Relaxed structures: P-4m2 InGaAs2(001) [zincblende (100)] on Pnma CuSbS2(001)

4 cells of InGaAs2(001) on 3 of CuSbS2(001), with [1-10] along [100]; the film is strained by +3.5% and −3.2% in the plane and +0.0% along its normal. The learned potential PET-MAD placed the film on the substrate, for up to three pairs of terminations. DFT then relaxed up to 6 Å on each side of the interface, with the rest of the substrate held and the rest of the film rigid, and the same atoms of each slab alone.

The interface (32 As, 24 Cu, 16 Ga, 16 In, 48 S and 24 Sb atoms), relaxed in r2SCAN+rVV10:
160
Lattice="0 6.0424 0 -11.3064 0 0 0 0 64" pbc="T T F"
Sb -10.359 4.495 6.726
Sb -6.59 4.495 6.726
Sb -2.821 4.495 6.726
S -10.359 0.781 7.106
S -6.591 0.781 7.106
S -2.822 0.781 7.106
Cu -8.473 1.495 8.174
Cu -4.704 1.495 8.174
Cu -0.935 1.495 8.174
S -8.476 3.757 8.303
S -4.707 3.757 8.303
S -0.938 3.757 8.303
S -8.484 0.765 10.339
S -4.715 0.765 10.339
S -0.946 0.765 10.339
Cu -8.481 4.528 10.438
Cu -4.712 4.528 10.438
Cu -0.943 4.528 10.438
S -10.364 3.774 11.497
S -6.595 3.774 11.497
S -2.827 3.774 11.497
Sb -10.364 1.37 11.981
Sb -6.595 1.37 11.981
Sb -2.827 1.37 11.981
Sb -8.48 4.672 13.814
Sb -4.711 4.672 13.814
Sb -0.942 4.672 13.814
S -8.48 2.269 14.298
S -4.711 2.269 14.298
S -0.942 2.269 14.298
Cu -10.364 1.515 15.382
Cu -6.595 1.515 15.382
Cu -2.827 1.515 15.382
S -10.364 5.284 15.468
S -6.595 5.284 15.468
S -2.827 5.284 15.468
S -10.364 2.263 17.535
S -6.595 2.263 17.535
S -2.827 2.263 17.535
Cu -10.364 4.536 17.621
Cu -6.595 4.536 17.621
Cu -2.827 4.536 17.621
S -8.48 5.29 18.704
S -4.711 5.29 18.704
S -0.942 5.29 18.704
Sb -8.48 1.651 19.189
Sb -4.711 1.651 19.189
Sb -0.942 1.651 19.189
Sb -10.364 4.391 21.022
Sb -6.595 4.391 21.022
Sb -2.827 4.391 21.022
S -10.364 0.752 21.506
S -6.595 0.752 21.506
S -2.827 0.752 21.506
Cu -8.48 1.506 22.589
Cu -4.711 1.506 22.589
Cu -0.942 1.506 22.589
S -8.48 3.78 22.676
S -4.711 3.78 22.676
S -0.942 3.78 22.676
S -8.48 0.758 24.742
S -4.711 0.758 24.742
S -0.942 0.758 24.742
Cu -8.48 4.527 24.828
Cu -4.711 4.527 24.828
Cu -0.942 4.527 24.828
S -10.364 3.774 25.912
S -6.595 3.774 25.912
S -2.827 3.774 25.912
Sb -10.364 1.37 26.396
Sb -6.595 1.37 26.396
Sb -2.827 1.37 26.396
Sb -8.48 4.672 28.229
Sb -4.711 4.672 28.229
Sb -0.942 4.672 28.229
S -8.48 2.269 28.713
S -4.711 2.269 28.713
S -0.942 2.269 28.713
Cu -10.363 1.512 29.781
Cu -6.599 1.501 29.771
Cu -2.824 1.516 29.804
S -10.36 5.285 29.915
S -6.594 5.283 29.852
S -2.82 5.283 29.886
S -10.363 2.308 31.909
S -6.6 2.275 31.878
S -2.788 2.313 31.924
Cu -6.542 4.524 31.993
Cu -10.303 4.572 32.115
Cu -2.843 4.572 32.064
S -4.723 5.225 33.136
S -8.368 5.337 33.096
S -0.936 5.317 33.099
Sb -0.94 1.738 33.497
Sb -8.426 1.795 33.501
Sb -4.631 1.534 33.673
Ga -7.91 5.021 35.424
Ga -1.541 5.038 35.392
As -6.218 3.452 35.998
As -3.218 0.561 36.059
As -9.32 0.698 36.249
As -0.134 3.364 36.234
In -4.83 5.052 37.638
In -7.629 2.075 37.76
In -1.883 2.122 37.763
In -10.448 5.085 37.959
As -6.172 0.548 39.324
As -3.382 3.605 39.321
As -0.579 0.594 39.434
As -8.978 3.555 39.436
Ga -10.426 2.071 40.738
Ga -4.773 2.071 40.738
Ga -7.599 5.092 40.738
Ga -1.946 5.092 40.738
As -9.013 0.56 42.101
As -3.36 0.56 42.101
As -6.186 3.581 42.101
As -0.533 3.581 42.101
In -7.599 2.071 43.703
In -1.946 2.071 43.703
In -10.426 5.092 43.703
In -4.773 5.092 43.703
As -6.186 0.56 45.306
As -0.533 0.56 45.306
As -9.013 3.581 45.306
As -3.36 3.581 45.306
Ga -10.426 2.071 46.669
Ga -4.773 2.071 46.669
Ga -7.599 5.092 46.669
Ga -1.946 5.092 46.669
As -9.013 0.56 48.032
As -3.36 0.56 48.032
As -6.186 3.581 48.032
As -0.533 3.581 48.032
In -7.599 2.071 49.634
In -1.946 2.071 49.634
In -10.426 5.092 49.634
In -4.773 5.092 49.634
As -6.186 0.56 51.236
As -0.533 0.56 51.236
As -9.013 3.581 51.236
As -3.36 3.581 51.236
Ga -10.426 2.071 52.6
Ga -4.773 2.071 52.6
Ga -7.599 5.092 52.6
Ga -1.946 5.092 52.6
As -9.023 0.546 53.953
As -3.369 0.546 53.953
As -6.179 3.593 53.952
As -0.525 3.593 53.952
In -7.603 2.075 55.542
In -1.95 2.075 55.542
In -10.432 5.096 55.595
In -4.779 5.096 55.595
As -6.369 0.422 57.254
As -0.716 0.422 57.254
Ga -10.429 2.076 57.291
Ga -4.776 2.076 57.291
As -8.836 3.732 57.256
As -3.182 3.732 57.256

The strained slab of P-4m2 InGaAs2(001) [zincblende (100)] alone (32 As, 16 Ga and 16 In atoms), relaxed in r2SCAN+rVV10:
64
Lattice="0 6.0424 0 -11.3064 0 0 0 0 34.56" pbc="T T F"
Ga -7.595 5.093 6.635
Ga -1.942 5.093 6.635
As -9.18 0.705 6.682
As -3.527 0.705 6.682
As -6.009 3.44 6.681
As -0.356 3.44 6.681
In -7.593 2.071 8.36
In -1.94 2.072 8.359
In -10.421 5.093 8.406
In -4.767 5.093 8.406
As -6.186 0.571 9.993
As -0.533 0.571 9.993
As -8.999 3.573 9.993
As -3.346 3.573 9.993
Ga -10.418 2.071 11.35
Ga -4.765 2.071 11.35
Ga -7.592 5.092 11.35
Ga -1.938 5.092 11.35
As -9.005 0.561 12.713
As -3.352 0.561 12.713
As -6.178 3.582 12.713
As -0.525 3.582 12.713
In -7.592 2.071 14.316
In -1.938 2.071 14.316
In -10.418 5.092 14.316
In -4.765 5.092 14.316
As -6.178 0.561 15.918
As -0.525 0.561 15.918
As -9.005 3.582 15.918
As -3.352 3.582 15.918
Ga -10.418 2.071 17.281
Ga -4.765 2.071 17.281
Ga -7.592 5.092 17.281
Ga -1.938 5.092 17.281
As -9.005 0.561 18.644
As -3.352 0.561 18.644
As -6.178 3.582 18.644
As -0.525 3.582 18.644
In -7.592 2.071 20.246
In -1.938 2.071 20.246
In -10.418 5.092 20.246
In -4.765 5.092 20.246
As -6.178 0.561 21.849
As -0.525 0.561 21.849
As -9.005 3.582 21.849
As -3.352 3.582 21.849
Ga -10.418 2.071 23.212
Ga -4.765 2.071 23.212
Ga -7.592 5.092 23.212
Ga -1.938 5.092 23.212
As -9.015 0.547 24.565
As -3.362 0.547 24.565
As -6.171 3.594 24.564
As -0.517 3.594 24.564
In -7.595 2.076 26.154
In -1.942 2.076 26.154
In -10.424 5.097 26.207
In -4.771 5.097 26.207
As -6.361 0.422 27.866
As -0.708 0.422 27.866
Ga -10.421 2.076 27.903
Ga -4.768 2.076 27.903
As -8.828 3.733 27.868
As -3.174 3.733 27.868

The interface (32 As, 24 Cu, 16 Ga, 16 In, 48 S and 24 Sb atoms), relaxed in r2SCAN+rVV10:
160
Lattice="0 6.0424 0 -11.3064 0 0 0 0 64" pbc="T T F"
Sb -10.359 4.495 6.736
Sb -6.59 4.495 6.736
Sb -2.821 4.495 6.736
S -10.359 0.781 7.115
S -6.591 0.781 7.115
S -2.822 0.781 7.115
Cu -8.473 1.495 8.183
Cu -4.704 1.495 8.183
Cu -0.935 1.495 8.183
S -8.476 3.757 8.313
S -4.707 3.757 8.313
S -0.938 3.757 8.313
S -8.484 0.765 10.349
S -4.715 0.765 10.349
S -0.946 0.765 10.349
Cu -8.481 4.528 10.448
Cu -4.712 4.528 10.448
Cu -0.943 4.528 10.448
S -10.364 3.774 11.507
S -6.595 3.774 11.507
S -2.827 3.774 11.507
Sb -10.364 1.37 11.991
Sb -6.595 1.37 11.991
Sb -2.827 1.37 11.991
Sb -8.48 4.672 13.824
Sb -4.711 4.672 13.824
Sb -0.942 4.672 13.824
S -8.48 2.269 14.308
S -4.711 2.269 14.308
S -0.942 2.269 14.308
Cu -10.364 1.515 15.392
Cu -6.595 1.515 15.392
Cu -2.827 1.515 15.392
S -10.364 5.284 15.478
S -6.595 5.284 15.478
S -2.827 5.284 15.478
S -10.364 2.263 17.544
S -6.595 2.263 17.544
S -2.827 2.263 17.544
Cu -10.364 4.536 17.631
Cu -6.595 4.536 17.631
Cu -2.827 4.536 17.631
S -8.48 5.29 18.714
S -4.711 5.29 18.714
S -0.942 5.29 18.714
Sb -8.48 1.651 19.198
Sb -4.711 1.651 19.198
Sb -0.942 1.651 19.198
Sb -10.364 4.391 21.031
Sb -6.595 4.391 21.031
Sb -2.827 4.391 21.031
S -10.364 0.752 21.516
S -6.595 0.752 21.516
S -2.827 0.752 21.516
Cu -8.48 1.506 22.599
Cu -4.711 1.506 22.599
Cu -0.942 1.506 22.599
S -8.48 3.78 22.685
S -4.711 3.78 22.685
S -0.942 3.78 22.685
S -8.48 0.758 24.752
S -4.711 0.758 24.752
S -0.942 0.758 24.752
Cu -8.48 4.527 24.838
Cu -4.711 4.527 24.838
Cu -0.942 4.527 24.838
S -10.364 3.774 25.922
S -6.595 3.774 25.922
S -2.827 3.774 25.922
Sb -10.364 1.37 26.406
Sb -6.595 1.37 26.406
Sb -2.827 1.37 26.406
Sb -8.48 4.672 28.239
Sb -4.711 4.672 28.239
Sb -0.942 4.672 28.239
S -8.48 2.269 28.723
S -4.711 2.269 28.723
S -0.942 2.269 28.723
Cu -10.364 1.514 29.777
Cu -6.6 1.516 29.82
Cu -2.824 1.52 29.826
S -10.366 5.288 29.899
S -6.579 5.288 29.871
S -2.839 5.286 29.899
S -10.348 2.312 31.896
S -6.594 2.28 31.941
S -2.805 2.318 31.942
Cu -6.466 4.529 32.02
Cu -10.327 4.567 32.082
Cu -2.923 4.572 32.091
S -8.387 5.335 32.98
S -0.956 5.33 33.019
S -4.742 5.217 33.317
Sb -8.439 1.738 33.486
Sb -0.936 1.726 33.451
Sb -4.63 1.556 33.876
In -7.877 4.837 35.486
In -1.797 4.968 35.457
As -6.153 3.141 36.282
As -9.43 0.604 36.399
As -3.521 0.595 36.351
As -0.268 3.204 36.43
Ga -4.922 4.891 37.689
Ga -7.753 1.888 37.758
Ga -1.98 2 37.779
Ga -10.54 4.957 37.868
As -6.295 0.388 39.101
As -3.47 3.458 39.111
As -0.674 0.427 39.176
As -9.094 3.428 39.17
In -10.532 1.921 40.738
In -4.878 1.921 40.738
In -7.705 4.943 40.738
In -2.052 4.943 40.738
As -9.118 0.411 42.34
As -3.465 0.411 42.34
As -6.292 3.432 42.34
As -0.639 3.432 42.34
Ga -7.705 1.921 43.703
Ga -2.052 1.921 43.703
Ga -10.532 4.943 43.703
Ga -4.878 4.943 43.703
As -6.292 0.411 45.066
As -0.639 0.411 45.066
As -9.118 3.432 45.066
As -3.465 3.432 45.066
In -10.532 1.921 46.668
In -4.878 1.921 46.668
In -7.705 4.943 46.668
In -2.052 4.943 46.668
As -9.118 0.411 48.27
As -3.465 0.411 48.27
As -6.292 3.432 48.27
As -0.639 3.432 48.27
Ga -7.705 1.921 49.634
Ga -2.052 1.921 49.634
Ga -10.532 4.943 49.634
Ga -4.878 4.943 49.634
As -6.292 0.411 50.997
As -0.639 0.411 50.997
As -9.118 3.432 50.997
As -3.465 3.432 50.997
In -10.532 1.921 52.599
In -4.878 1.921 52.599
In -7.705 4.943 52.599
In -2.052 4.943 52.599
As -9.134 0.415 54.191
As -3.481 0.415 54.191
As -6.274 3.433 54.193
As -0.62 3.433 54.193
Ga -7.705 1.923 55.567
Ga -2.052 1.923 55.567
Ga -10.534 4.951 55.608
Ga -4.881 4.951 55.608
As -6.597 0.144 57.033
As -0.944 0.144 57.033
As -8.824 3.698 57.031
As -3.171 3.698 57.031
In -10.537 1.92 57.283
In -4.883 1.92 57.283

The strained slab of P-4m2 InGaAs2(001) [zincblende (100)] alone (32 As, 16 Ga and 16 In atoms), relaxed in r2SCAN+rVV10:
64
Lattice="0 6.0424 0 -11.3064 0 0 0 0 34.56" pbc="T T F"
In -7.71 4.954 6.586
In -2.058 4.953 6.585
As -9.417 0.682 6.913
As -3.764 0.682 6.912
As -6.002 3.185 6.913
As -0.349 3.184 6.912
Ga -7.708 1.933 8.345
Ga -2.055 1.933 8.345
Ga -10.536 4.954 8.385
Ga -4.882 4.955 8.386
As -6.309 0.423 9.755
As -0.655 0.423 9.755
As -9.107 3.445 9.755
As -3.454 3.444 9.755
In -10.534 1.934 11.35
In -4.881 1.934 11.35
In -7.708 4.955 11.35
In -2.055 4.955 11.35
As -9.121 0.423 12.952
As -3.468 0.423 12.952
As -6.295 3.445 12.952
As -0.641 3.445 12.952
Ga -7.708 1.934 14.315
Ga -2.055 1.934 14.315
Ga -10.534 4.955 14.315
Ga -4.881 4.955 14.315
As -6.295 0.423 15.678
As -0.641 0.423 15.678
As -9.121 3.445 15.678
As -3.468 3.445 15.678
In -10.534 1.934 17.281
In -4.881 1.934 17.281
In -7.708 4.955 17.281
In -2.055 4.955 17.281
As -9.121 0.423 18.883
As -3.468 0.423 18.883
As -6.295 3.445 18.883
As -0.641 3.445 18.883
Ga -7.708 1.934 20.246
Ga -2.055 1.934 20.246
Ga -10.534 4.955 20.246
Ga -4.881 4.955 20.246
As -6.295 0.423 21.609
As -0.641 0.423 21.609
As -9.121 3.445 21.609
As -3.468 3.445 21.609
In -10.534 1.934 23.211
In -4.881 1.934 23.211
In -7.708 4.955 23.211
In -2.055 4.955 23.211
As -9.137 0.428 24.803
As -3.484 0.428 24.803
As -6.277 3.446 24.805
As -0.623 3.446 24.805
Ga -7.708 1.936 26.179
Ga -2.055 1.936 26.179
Ga -10.537 4.964 26.22
Ga -4.883 4.964 26.22
As -6.6 0.157 27.646
As -0.947 0.157 27.646
As -8.827 3.711 27.643
As -3.174 3.711 27.643
In -10.539 1.933 27.895
In -4.886 1.933 27.895

The interface (32 As, 24 Cu, 16 Ga, 16 In, 48 S and 24 Sb atoms), relaxed in r2SCAN+rVV10:
160
Lattice="0 6.0424 0 -11.3064 0 0 0 0 64" pbc="T T F"
S -10.365 2.344 6.7
S -6.596 2.344 6.7
S -2.828 2.344 6.7
Cu -10.361 4.447 7.366
Cu -6.593 4.447 7.366
Cu -2.824 4.447 7.366
S -8.477 5.472 7.792
S -4.709 5.472 7.792
S -0.94 5.472 7.792
Sb -8.48 1.808 8.343
Sb -4.711 1.808 8.343
Sb -0.942 1.808 8.343
Sb -10.367 4.441 10.325
Sb -6.598 4.441 10.325
Sb -2.829 4.441 10.325
S -10.364 0.787 10.785
S -6.596 0.787 10.785
S -2.827 0.787 10.785
Cu -8.48 1.506 11.851
Cu -4.711 1.506 11.851
Cu -0.942 1.506 11.851
S -8.48 3.78 11.937
S -4.711 3.78 11.937
S -0.942 3.78 11.937
S -8.48 0.758 14.004
S -4.711 0.758 14.004
S -0.942 0.758 14.004
Cu -8.48 4.527 14.09
Cu -4.711 4.527 14.09
Cu -0.942 4.527 14.09
S -10.364 3.774 15.174
S -6.595 3.774 15.174
S -2.827 3.774 15.174
Sb -10.364 1.37 15.658
Sb -6.595 1.37 15.658
Sb -2.827 1.37 15.658
Sb -8.48 4.672 17.491
Sb -4.711 4.672 17.491
Sb -0.942 4.672 17.491
S -8.48 2.269 17.975
S -4.711 2.269 17.975
S -0.942 2.269 17.975
Cu -10.364 1.515 19.059
Cu -6.595 1.515 19.059
Cu -2.827 1.515 19.059
S -10.364 5.284 19.145
S -6.595 5.284 19.145
S -2.827 5.284 19.145
S -10.364 2.263 21.212
S -6.595 2.263 21.212
S -2.827 2.263 21.212
Cu -10.364 4.536 21.298
Cu -6.595 4.536 21.298
Cu -2.827 4.536 21.298
S -8.48 5.29 22.381
S -4.711 5.29 22.381
S -0.942 5.29 22.381
Sb -8.48 1.651 22.866
Sb -4.711 1.651 22.866
Sb -0.942 1.651 22.866
Sb -10.364 4.391 24.698
Sb -6.595 4.391 24.698
Sb -2.827 4.391 24.698
S -10.364 0.752 25.183
S -6.595 0.752 25.183
S -2.827 0.752 25.183
Cu -8.48 1.506 26.266
Cu -4.711 1.506 26.266
Cu -0.942 1.506 26.266
S -8.48 3.78 26.352
S -4.711 3.78 26.352
S -0.942 3.78 26.352
S -8.48 0.758 28.419
S -4.711 0.758 28.419
S -0.942 0.758 28.419
Cu -8.48 4.527 28.505
Cu -4.711 4.527 28.505
Cu -0.942 4.527 28.505
S -10.355 3.784 29.596
S -6.625 3.79 29.555
S -2.811 3.808 29.559
Sb -10.338 1.402 30.006
Sb -2.827 1.427 30.03
Sb -6.569 1.44 30.138
Sb -4.744 4.832 31.724
Sb -0.901 4.805 31.988
S -4.802 2.425 32.294
Sb -8.505 4.667 32.351
Cu -2.81 1.565 32.808
S -0.837 2.523 32.945
S -8.307 2.366 33.111
S -2.924 5.431 33.352
S -6.402 5.423 33.627
S -10.489 5.389 33.842
Cu -6.214 1.653 34.01
Cu -10.203 1.582 34.111
In -0.821 3.725 35.594
In -6.758 3.622 35.768
As -5.027 1.775 36.237
As -2.618 5.358 36.41
As -10.604 1.891 36.48
As -8.415 5.366 36.48
Ga -6.653 0.553 37.78
Ga -0.992 0.554 37.824
Ga -3.788 3.605 37.753
Ga -9.449 3.615 37.905
As -8.03 2.063 39.207
As -2.419 2.079 39.166
As -10.916 5.094 39.229
As -5.244 5.078 39.161
In -9.484 0.562 40.786
In -3.83 0.562 40.786
In -6.657 3.583 40.786
In -1.004 3.583 40.786
As -10.897 2.073 42.389
As -5.244 2.073 42.389
As -8.07 5.094 42.389
As -2.417 5.094 42.389
Ga -6.657 0.562 43.752
Ga -1.004 0.562 43.752
Ga -9.484 3.583 43.752
Ga -3.83 3.583 43.752
As -8.07 2.073 45.115
As -2.417 2.073 45.115
As -10.897 5.094 45.115
As -5.244 5.094 45.115
In -9.484 0.562 46.717
In -3.83 0.562 46.717
In -6.657 3.583 46.717
In -1.004 3.583 46.717
As -10.897 2.073 48.319
As -5.244 2.073 48.319
As -8.07 5.094 48.319
As -2.417 5.094 48.319
Ga -6.657 0.562 49.682
Ga -1.004 0.562 49.682
Ga -9.484 3.583 49.682
Ga -3.83 3.583 49.682
As -8.07 2.073 51.046
As -2.417 2.073 51.046
As -10.897 5.094 51.046
As -5.244 5.094 51.046
In -9.484 0.562 52.648
In -3.83 0.562 52.648
In -6.657 3.583 52.648
In -1.004 3.583 52.648
As -10.879 2.074 54.242
As -5.226 2.074 54.242
As -8.086 5.098 54.24
As -2.433 5.098 54.24
Ga -6.657 0.564 55.616
Ga -1.004 0.564 55.616
Ga -9.486 3.592 55.656
Ga -3.833 3.592 55.656
As -7.776 2.339 57.08
As -2.123 2.339 57.08
As -11.203 4.828 57.082
As -5.55 4.828 57.082
In -9.489 0.561 57.331
In -3.836 0.561 57.331
